Relaxed surfaces of NbAl2Rh3 (P-3m1)

Miller indices refer to the conventional cell with roughly a = 4.3 Å, c = 5.3 Å. A slab's termination, or an adsorbate's site, needn't be the most stable one. Unless it was free, the lattice is the bulk crystal's, which may come from another functional.

A (11-20) slab (8 Al, 4 Nb and 12 Rh atoms), relaxed in RPBE:
24
Lattice="5.3969 0 0 0 7.5796 0 0 0 21.3441" pbc="T T F"
Nb 0 0 7.342
Al 3.609 2.499 7.325
Al 1.788 5.081 7.325
Rh 0.93 2.516 7.502
Rh 4.467 5.063 7.502
Rh 2.698 0 7.58
Nb 0 3.79 9.487
Rh 4.515 1.232 9.587
Al 1.812 1.281 9.582
Rh 2.698 3.79 9.634
Rh 0.882 6.348 9.587
Al 3.585 6.298 9.582
Rh 2.698 0 11.711
Al 3.585 2.508 11.762
Rh 0.882 2.558 11.757
Rh 4.515 5.022 11.757
Al 1.812 5.071 11.762
Nb 0 0 11.857
Rh 4.467 1.273 13.842
Rh 2.698 3.79 13.764
Rh 0.93 6.306 13.842
Al 1.788 1.291 14.02
Nb 0 3.79 14.002
Al 3.609 6.289 14.02

A (11-20) slab with CO added as an adsorbate (8 Al, 1 C, 4 Nb, 1 O and 12 Rh atoms), relaxed in RPBE with the first 12 atoms held:
26
Lattice="5.3969 0 0 0 7.5796 0 0 0 21.3441" pbc="T T F"
Nb 0 0 6.092
Al 3.609 2.499 6.075
Al 1.788 5.081 6.075
Rh 2.698 0 6.33
Rh 0.93 2.516 6.252
Rh 4.467 5.063 6.252
Nb 0 3.79 8.237
Rh 4.515 1.232 8.337
Al 1.812 1.281 8.332
Rh 0.882 6.348 8.337
Al 3.585 6.298 8.332
Rh 2.698 3.79 8.384
Rh 2.688 0.001 10.463
Al 3.586 2.522 10.513
Rh 0.884 2.551 10.48
Rh 4.507 5.034 10.472
Al 1.804 5.061 10.522
Nb 5.386 7.572 10.607
Rh 2.665 3.781 12.525
Rh 4.427 1.274 12.579
Rh 0.929 6.32 12.598
Al 1.753 1.294 12.724
Al 3.606 6.282 12.731
Nb 5.381 3.8 12.858
C 4.711 3.278 14.817
O 4.43 3.054 15.922

A (11-20) slab with CO added as an adsorbate (8 Al, 1 C, 4 Nb, 1 O and 12 Rh atoms), relaxed in RPBE with the first 12 atoms held:
26
Lattice="5.3969 0 0 0 7.5796 0 0 0 21.3441" pbc="T T F"
Nb 0 0 6.092
Al 3.609 2.499 6.075
Al 1.788 5.081 6.075
Rh 2.698 0 6.33
Rh 0.93 2.516 6.252
Rh 4.467 5.063 6.252
Nb 0 3.79 8.237
Rh 4.515 1.232 8.337
Al 1.812 1.281 8.332
Rh 0.882 6.348 8.337
Al 3.585 6.298 8.332
Rh 2.698 3.79 8.384
Rh 2.73 0.043 10.507
Rh 0.83 2.506 10.518
Al 3.572 2.517 10.509
Rh 4.53 4.994 10.498
Al 1.817 5.06 10.496
Nb 0.01 7.562 10.572
Rh 2.618 3.782 12.505
Rh 0.904 6.303 12.567
Al 1.758 1.269 12.683
Nb 5.348 3.825 12.742
Al 3.567 6.245 12.721
Rh 4.389 1.28 12.823
C 4.267 1.455 14.696
O 4.21 1.504 15.856
